Relaxed structures: R32 Ni3S2(10-11) on Fm-3m CaTe(100)

5 cells of Ni3S2(10-11) on 4 of CaTe(100), with [11-2-3] along [011]; the film is strained by +0.5% and −0.5% in the plane and +0.1% along its normal. The learned potential PET-MAD placed the film on the substrate, for up to three pairs of terminations. DFT then relaxed up to 6 Å on each side of the interface, with the rest of the substrate held and the rest of the film rigid, and the same atoms of each slab alone.

The interface (24 Ca, 45 Ni, 30 S and 24 Te atoms), relaxed in r2SCAN+rVV10:
123
Lattice="8.994 0 0 0 8.994 0 0 0 43.2" pbc="T T F"
Te 0.003 -0.001 7.291
Te 4.5 -0.001 7.291
Te 0.003 4.496 7.291
Te 4.5 4.496 7.291
Ca 2.253 2.248 7.456
Ca 6.75 2.248 7.456
Ca 2.253 6.745 7.456
Ca 6.75 6.745 7.456
Ca 0.007 0.003 10.497
Ca 4.504 0.003 10.497
Te 2.251 2.25 10.549
Te 6.748 2.25 10.549
Ca 0.007 4.5 10.497
Ca 4.504 4.5 10.497
Te 2.251 6.747 10.549
Te 6.748 6.747 10.549
Te 0 0 13.702
Te 4.497 0 13.702
Ca 2.248 2.248 13.702
Ca 6.745 2.248 13.702
Te 0 4.497 13.702
Te 4.497 4.497 13.702
Ca 2.248 6.745 13.702
Ca 6.745 6.745 13.702
Ca 0 0 16.882
Ca 4.497 0 16.882
Te 2.248 2.248 16.882
Te 6.745 2.248 16.882
Ca 0 4.497 16.882
Ca 4.497 4.497 16.882
Te 2.248 6.745 16.882
Te 6.745 6.745 16.882
Te 4.495 0.007 20.04
Ca 2.208 2.253 20.011
Ca 2.25 6.765 20.012
Te 8.985 8.993 20.038
Ca 6.739 2.233 20.073
Te 4.491 4.495 20.066
Te 8.99 4.5 20.108
Ca 6.771 6.739 20.069
Te 2.368 6.841 23.142
Ca 4.499 0.008 23.205
Te 2.086 2.258 23.159
Ca 4.519 4.495 23.209
Ca 8.979 8.973 23.236
Te 6.634 2.168 23.272
Te 6.862 6.74 23.26
Ca 8.986 4.514 23.393
Ni 1.159 2.394 25.671
Ni 2.706 7.729 25.709
Ni 6.329 0.923 25.763
Ni 7.951 6.249 25.795
S 8.556 0.857 25.887
S 6.642 4.499 25.949
S 1.137 6.144 25.931
S 4.93 8.12 25.872
S 3.257 2.737 26.038
Ni 4.489 4.423 26.088
Ni 4.044 0.88 26.808
Ni 7.713 2.706 26.783
Ni 0.433 8.046 26.8
Ni 2.192 4.476 26.907
Ni 5.796 6.312 26.944
S 5.882 1.761 27.815
S 2.231 8.906 27.781
Ni 7.645 0.418 27.883
Ni 2.231 2.163 27.905
S 0.443 3.524 27.85
Ni 0.359 5.784 27.931
S 7.606 7.184 27.859
Ni 4 7.627 27.894
Ni 5.916 3.979 27.993
S 3.991 5.433 27.953
Ni 6.221 0.877 29.845
S 8.468 0.895 29.909
Ni 0.817 2.668 29.867
S 3.075 2.692 29.905
Ni 4.418 4.475 29.88
S 6.69 4.5 29.947
S 1.257 6.293 29.915
Ni 8 6.287 29.875
Ni 2.606 8.078 29.851
S 4.862 8.109 29.907
Ni 3.97 0.913 30.894
Ni 7.568 2.712 30.894
Ni 2.172 4.511 30.894
Ni 5.769 6.309 30.894
Ni 0.373 8.108 30.894
S 2.154 0.007 31.872
Ni 7.55 0.437 31.916
S 5.752 1.805 31.872
Ni 2.154 2.236 31.916
S 0.355 3.604 31.872
Ni 5.751 4.035 31.916
S 3.953 5.403 31.872
Ni 0.355 5.834 31.916
S 7.55 7.202 31.872
Ni 3.953 7.633 31.916
Ni 6.11 0.923 33.848
Ni 0.714 2.722 33.848
Ni 4.311 4.521 33.848
Ni 7.909 6.32 33.848
Ni 2.513 8.118 33.848
S 8.392 0.903 33.915
S 2.996 2.702 33.915
S 6.593 4.5 33.915
S 1.197 6.299 33.915
S 4.795 8.098 33.915
Ni 3.92 0.905 34.943
Ni 7.518 2.704 34.943
Ni 2.122 4.503 34.943
Ni 5.719 6.302 34.943
Ni 0.323 8.1 34.943
Ni 7.4 0.33 35.809
Ni 2.003 2.129 35.809
Ni 5.601 3.928 35.809
Ni 0.205 5.727 35.809
Ni 3.802 7.525 35.809
S 5.75 1.764 35.928
S 0.353 3.563 35.928
S 3.951 5.362 35.928
S 7.549 7.161 35.928
S 2.152 8.959 35.928

The strained slab of R32 Ni3S2(10-11) alone (45 Ni and 30 S atoms), relaxed in r2SCAN+rVV10:
75
Lattice="8.994 0 0 0 8.994 0 0 0 24" pbc="T T F"
S 8.428 0.861 6.942
S 3.032 2.66 6.942
S 6.63 4.459 6.942
S 1.233 6.257 6.942
S 4.831 8.056 6.942
Ni 6.255 0.713 7.076
Ni 0.858 2.512 7.075
Ni 4.456 4.311 7.076
Ni 8.054 6.109 7.076
Ni 2.657 7.908 7.076
Ni 3.989 0.881 7.947
Ni 7.586 2.68 7.947
Ni 2.19 4.479 7.947
Ni 5.788 6.278 7.947
Ni 0.391 8.076 7.947
Ni 7.636 0.404 9.042
S 5.803 1.769 8.97
Ni 2.239 2.203 9.042
S 0.407 3.568 8.97
Ni 5.837 4.002 9.042
S 4.004 5.367 8.97
Ni 0.44 5.801 9.042
S 7.602 7.165 8.97
Ni 4.038 7.599 9.042
S 2.206 8.964 8.97
Ni 6.201 0.882 10.975
S 8.458 0.901 11.026
Ni 0.805 2.681 10.975
S 3.062 2.699 11.026
Ni 4.402 4.48 10.975
S 6.66 4.498 11.026
S 1.263 6.297 11.026
Ni 8 6.279 10.975
Ni 2.604 8.078 10.975
S 4.861 8.096 11.026
Ni 3.959 0.914 12.005
Ni 7.557 2.713 12.005
Ni 2.161 4.512 12.005
Ni 5.758 6.311 12.005
Ni 0.362 8.11 12.005
S 2.143 0.008 12.983
Ni 7.539 0.439 13.027
S 5.741 1.807 12.983
Ni 2.143 2.238 13.027
S 0.344 3.606 12.983
Ni 5.74 4.037 13.027
S 3.942 5.404 12.983
Ni 0.344 5.835 13.027
S 7.539 7.203 12.983
Ni 3.942 7.634 13.027
Ni 6.099 0.925 14.959
S 8.381 0.904 15.026
Ni 0.703 2.724 14.959
S 2.985 2.703 15.026
Ni 4.301 4.522 14.959
S 6.582 4.502 15.026
S 1.186 6.301 15.026
Ni 7.898 6.321 14.959
Ni 2.502 8.12 14.959
S 4.784 8.1 15.026
Ni 3.909 0.907 16.054
Ni 7.507 2.705 16.054
Ni 2.111 4.504 16.054
Ni 5.708 6.303 16.054
Ni 0.312 8.102 16.054
Ni 7.389 0.332 16.92
Ni 1.992 2.131 16.92
Ni 5.59 3.929 16.92
Ni 0.194 5.728 16.92
Ni 3.791 7.527 16.92
S 5.739 1.766 17.039
S 0.343 3.564 17.039
S 3.94 5.363 17.039
S 7.538 7.162 17.039
S 2.141 8.961 17.039
